Relaxed structures: Fd-3m LaNi2(110) on R32 Ga7Te10(01-12)

4 cells of LaNi2(110) on 1 of Ga7Te10(01-12), with [1-10] along [01-1-1]; the film is strained by −0.7% and −1.2% in the plane and +1.3% along its normal. The learned potential PET-MAD placed the film on the substrate, for up to three pairs of terminations. DFT then relaxed up to 6 Å on each side of the interface, with the rest of the substrate held and the rest of the film rigid, and the same atoms of each slab alone.

The interface (56 Ga, 40 La, 80 Ni and 80 Te atoms), relaxed in r2SCAN+rVV10:
256
Lattice="10.2237 0 0 0 14.3833 0 0 0 56" pbc="T T F"
Te 0.302 5.993 7.168
Te 7.864 12.611 7.999
Ga 4.647 3.674 8.063
Ga 9.065 10.288 8.279
Te 8.714 2.454 8.41
Te 7.324 8.446 8.391
Te 1.292 10.125 8.666
Te 4.728 0.679 8.77
Ga 9.472 0.109 8.853
Ga 1.19 7.513 8.921
Te 3.774 7.214 9.508
Te 2.015 3.575 9.639
Ga 6.684 1.876 9.986
Te 4.523 11.44 10.139
Te 1.132 13.74 10.446
Ga 6.935 12.198 10.541
Ga 2.994 1.349 10.629
Te 6.25 4.316 10.813
Ga 8.119 8.37 10.852
Ga 3.726 4.992 10.981
Te 10.017 6.6 11.114
Ga 4.259 9.128 11.268
Te 8.829 10.8 11.793
Te 7.218 0.077 11.917
Ga 9.834 0.29 12.458
Te 9.843 2.925 12.509
Te 6.194 7.913 12.625
Te 2.182 9.566 12.902
Te 3.702 1.228 13.133
Ga 1.039 7.192 13.37
Te 3.054 5.436 13.528
Ga 1.985 3.023 13.762
Ga 7.157 10.139 13.752
Te 5.43 11.927 14.374
Te 0.318 13.109 14.374
Ga 8.876 3.023 14.986
Ga 3.703 10.139 14.996
Te 7.806 5.436 15.22
Ga 9.821 7.192 15.377
Te 7.158 1.228 15.615
Te 8.678 9.566 15.845
Te 4.666 7.913 16.123
Te 1.009 2.889 16.243
Ga 1.062 0.242 16.326
Te 3.673 0 16.821
Te 2.024 10.773 16.972
Te 4.481 4.233 17.363
Ga 6.587 9.157 17.457
Te 0.924 6.572 17.619
Ga 6.927 4.984 17.701
Ga 7.956 1.222 18.05
Ga 2.798 8.413 17.964
Ga 3.827 12.176 18.312
Te 9.83 13.764 18.395
Ga 4.167 1.965 18.557
Te 6.273 11.425 18.65
Te 8.73 3.581 19.042
Te 7.081 7.192 19.193
Ga 9.692 7.434 19.687
Te 9.745 10.081 19.771
Te 6.088 0.721 19.89
Te 2.076 2.375 20.168
Te 3.596 8.42 20.399
Ga 0.933 0 20.636
Te 2.948 12.628 20.794
Ga 7.051 2.947 21.018
Ga 1.878 10.214 21.027
Te 5.324 4.735 21.64
Te 0.212 5.918 21.64
Ga 3.597 2.947 22.262
Ga 8.77 10.214 22.252
Te 7.7 12.628 22.485
Ga 9.715 0 22.643
Te 7.052 8.42 22.881
Te 8.572 2.375 23.111
Te 4.56 0.721 23.389
Te 0.903 10.081 23.509
Ga 0.956 7.434 23.592
Te 3.567 7.192 24.086
Te 1.918 3.581 24.238
Te 4.375 11.425 24.629
Ga 6.481 1.965 24.723
Te 0.818 13.764 24.885
Ga 6.821 12.176 24.967
Ga 2.692 1.222 25.23
Ga 7.85 8.413 25.316
Ga 3.721 4.984 25.578
Te 9.724 6.572 25.661
Ga 4.061 9.157 25.823
Te 6.167 4.233 25.916
Te 8.624 10.773 26.308
Te 6.975 0 26.459
Ga 9.586 0.242 26.953
Te 9.639 2.889 27.037
Te 5.982 7.913 27.156
Te 1.97 9.566 27.434
Te 3.49 1.228 27.665
Ga 0.827 7.192 27.902
Te 2.842 5.436 28.06
Ga 1.772 3.023 28.293
Ga 6.945 10.139 28.284
Te 5.218 11.927 28.906
Te 0.106 13.109 28.906
Ga 8.664 3.023 29.518
Ga 3.491 10.139 29.527
Te 7.594 5.436 29.751
Ga 9.609 7.192 29.909
Te 6.946 1.228 30.146
Te 8.466 9.566 30.377
Te 4.466 7.904 30.576
Te 0.829 2.833 30.756
Ga 0.8 0.19 30.918
Te 1.797 10.671 31.567
Te 3.382 14.273 31.604
Te 4.211 4.106 31.772
Ga 6.331 9.25 31.855
Ga 6.603 4.969 32.166
Te 0.664 6.435 32.163
Ga 2.483 8.229 32.329
Ga 7.802 1.161 32.57
Ga 3.426 12.078 33.117
Ga 3.891 1.967 33.195
Te 8.673 3.675 33.208
Te 9.736 13.932 33.258
Te 6.98 7.278 33.379
Te 5.94 11.339 33.404
Te 5.921 0.837 34.553
Te 3.22 7.756 34.813
Ga 1.147 5.601 34.991
Te 2.114 2.569 35.112
Te 9.106 9.863 35.109
Te 5.618 4.713 35.439
Ga 7.695 2.919 35.493
Te 2.394 11.71 35.567
Ga 0.212 0.659 35.889
La 5.821 9.101 36.013
La 8.394 6.566 36.085
Ga 0.941 8.353 36.309
La 8.012 12.936 36.314
Ni 5.784 14.129 36.777
Ni 2.997 9.467 37.045
Ni 8.614 1.733 37.155
Ni 0.572 6.142 37.229
Ni 1.226 13.261 37.158
Ni 3.164 2.302 37.333
Ni 5.922 6.201 37.365
Ni 8.079 9.793 37.38
La 3.262 5.255 37.572
La 0.31 3.307 37.905
La 0.407 10.845 38.146
La 6.082 3.17 38.162
La 4.127 11.928 38.172
Ni 9.873 0.205 38.286
Ni 4.49 7.896 38.342
Ni 9.62 7.986 38.293
Ni 1.922 7.825 38.442
Ni 7.1 7.912 38.378
Ni 7.184 0.433 38.506
Ni 2.14 0.552 38.537
Ni 4.618 0.692 38.569
Ni 8.478 2.236 39.635
Ni 0.842 5.787 39.586
Ni 3.184 9.603 39.586
Ni 5.903 13.084 39.645
Ni 3.329 2.472 39.652
Ni 5.718 5.913 39.666
Ni 8.399 9.659 39.695
Ni 0.98 13.028 39.672
La 8.383 6.24 40.119
La 8.525 13.579 40.458
La 5.919 8.865 40.556
La 0.741 1.477 40.785
Ni 2.066 4.128 40.824
La 3.345 6.762 40.786
La 0.608 8.535 40.822
La 3.324 13.99 40.832
La 5.973 1.398 40.921
Ni 7.131 4.011 40.881
Ni 9.749 4.036 40.856
Ni 4.597 4.12 40.854
Ni 2.068 11.273 40.908
Ni 4.576 11.341 40.931
Ni 7.133 11.32 40.895
Ni 9.793 11.246 40.973
Ni 0.745 5.91 42.146
Ni 3.325 9.473 42.124
Ni 3.329 2.336 42.176
Ni 8.469 2.27 42.181
Ni 5.912 5.955 42.169
Ni 8.43 9.47 42.191
Ni 0.791 13.127 42.188
Ni 5.889 13.119 42.186
Ni 2.059 0.532 43.43
Ni 4.611 0.542 43.431
Ni 7.17 0.532 43.43
Ni 9.722 0.542 43.431
La 0.781 3.223 43.43
La 5.893 3.223 43.43
La 3.335 5.04 43.433
La 8.447 5.04 43.433
Ni 2.059 7.723 43.43
Ni 4.611 7.734 43.431
Ni 7.17 7.723 43.43
Ni 9.722 7.734 43.431
La 0.781 10.415 43.43
La 5.893 10.415 43.43
La 3.335 12.232 43.433
La 8.447 12.232 43.433
Ni 3.339 2.37 44.723
Ni 8.451 2.37 44.723
Ni 0.782 5.897 44.721
Ni 5.894 5.897 44.721
Ni 3.339 9.562 44.723
Ni 8.451 9.562 44.723
Ni 0.782 13.088 44.721
Ni 5.894 13.088 44.721
La 0.79 1.494 45.946
La 5.901 1.494 45.946
La 3.347 6.768 45.948
La 8.459 6.768 45.948
La 0.79 8.686 45.946
La 5.901 8.686 45.946
La 3.347 13.959 45.948
La 8.459 13.959 45.948
Ni 2.059 4.135 46.159
Ni 4.616 4.131 46.159
Ni 7.171 4.135 46.159
Ni 9.728 4.131 46.159
Ni 2.059 11.327 46.159
Ni 4.616 11.323 46.159
Ni 7.171 11.327 46.159
Ni 9.728 11.323 46.159
Ni 3.342 2.458 47.377
Ni 8.454 2.458 47.377
Ni 0.786 5.807 47.381
Ni 5.898 5.807 47.381
Ni 3.342 9.65 47.377
Ni 8.454 9.65 47.377
Ni 0.786 12.999 47.381
Ni 5.898 12.999 47.381
Ni 2.059 0.533 48.312
Ni 4.614 0.539 48.314
Ni 7.171 0.533 48.312
Ni 9.726 0.539 48.314
Ni 2.059 7.725 48.312
Ni 4.614 7.731 48.314
Ni 7.171 7.725 48.312
Ni 9.726 7.731 48.314
La 0.79 2.905 48.852
La 5.902 2.905 48.852
La 3.347 5.378 48.87
La 8.459 5.378 48.87
La 0.79 10.097 48.852
La 5.902 10.097 48.852
La 3.347 12.57 48.87
La 8.459 12.57 48.87

The strained slab of Fd-3m LaNi2(110) alone (40 La and 80 Ni atoms), relaxed in r2SCAN+rVV10:
120
Lattice="10.2237 0 0 0 14.3833 0 0 0 25.92" pbc="T T F"
La 5.887 0.923 6.487
La 0.762 8.248 6.508
La 0.784 2.342 7.245
La 5.885 9.557 7.261
Ni 3.358 2.097 7.777
Ni 8.439 2.098 7.786
Ni 0.772 5.723 7.76
Ni 3.309 9.285 7.805
Ni 8.47 9.283 7.799
Ni 5.889 12.895 7.77
Ni 5.896 5.804 7.997
Ni 0.783 13.01 7.994
La 3.281 4.981 8.199
La 8.493 4.978 8.185
La 8.419 12.143 8.301
La 3.353 12.157 8.284
Ni 4.643 0.393 8.801
Ni 7.133 0.397 8.793
Ni 2.018 7.576 8.789
Ni 9.753 7.578 8.799
Ni 2.109 0.405 8.899
Ni 9.669 0.394 8.901
Ni 4.569 7.586 8.897
Ni 7.205 7.594 8.897
La 5.886 2.919 9.6
La 0.784 9.996 9.768
Ni 3.238 2.479 10.108
Ni 8.524 2.49 10.113
Ni 0.775 5.827 10.104
Ni 3.434 9.663 10.12
Ni 8.351 9.656 10.117
Ni 5.89 13.008 10.099
Ni 5.888 5.972 10.285
Ni 0.78 13.161 10.283
La 0.77 1.619 11.079
La 5.889 8.813 11.1
Ni 2.036 4.192 11.314
Ni 9.734 4.201 11.32
La 3.025 7.021 11.298
La 8.755 7.022 11.302
Ni 4.633 11.39 11.319
Ni 7.152 11.387 11.317
La 3.699 14.273 11.317
La 8.081 14.268 11.307
Ni 4.501 4.299 11.421
Ni 7.272 4.3 11.421
Ni 2.182 11.518 11.423
Ni 9.603 11.515 11.42
Ni 3.336 2.386 12.63
Ni 8.448 2.385 12.631
Ni 3.327 9.567 12.628
Ni 8.46 9.568 12.627
Ni 0.778 5.924 12.675
Ni 5.891 6.024 12.656
Ni 5.893 13.106 12.682
Ni 0.779 13.222 12.656
Ni 2.064 0.529 13.871
Ni 4.615 0.539 13.871
Ni 7.176 0.529 13.871
Ni 9.727 0.539 13.871
La 0.786 3.22 13.871
La 5.898 3.22 13.871
La 3.34 5.037 13.874
La 8.451 5.037 13.874
Ni 2.064 7.721 13.871
Ni 4.615 7.731 13.871
Ni 7.176 7.721 13.871
Ni 9.727 7.731 13.871
La 0.786 10.412 13.871
La 5.898 10.412 13.871
La 3.34 12.229 13.874
La 8.451 12.229 13.874
Ni 3.344 2.367 15.164
Ni 8.456 2.367 15.164
Ni 0.787 5.894 15.161
Ni 5.899 5.894 15.161
Ni 3.344 9.559 15.164
Ni 8.456 9.559 15.164
Ni 0.787 13.085 15.161
Ni 5.899 13.085 15.161
La 0.795 1.491 16.386
La 5.906 1.491 16.386
La 3.352 6.765 16.388
La 8.464 6.765 16.388
La 0.795 8.683 16.386
La 5.906 8.683 16.386
La 3.352 13.956 16.388
La 8.464 13.956 16.388
Ni 2.064 4.132 16.599
Ni 4.621 4.129 16.599
Ni 7.176 4.132 16.599
Ni 9.733 4.129 16.599
Ni 2.064 11.324 16.599
Ni 4.621 11.32 16.599
Ni 7.176 11.324 16.599
Ni 9.733 11.32 16.599
Ni 3.347 2.455 17.818
Ni 8.459 2.455 17.818
Ni 0.791 5.804 17.821
Ni 5.903 5.804 17.821
Ni 3.347 9.647 17.818
Ni 8.459 9.647 17.818
Ni 0.791 12.996 17.821
Ni 5.903 12.996 17.821
Ni 2.064 0.531 18.752
Ni 4.619 0.536 18.754
Ni 7.176 0.531 18.752
Ni 9.731 0.536 18.754
Ni 2.064 7.722 18.752
Ni 4.619 7.728 18.754
Ni 7.176 7.722 18.752
Ni 9.731 7.728 18.754
La 0.795 2.902 19.292
La 5.907 2.902 19.292
La 3.352 5.375 19.31
La 8.464 5.375 19.31
La 0.795 10.094 19.292
La 5.907 10.094 19.292
La 3.352 12.567 19.31
La 8.464 12.567 19.31
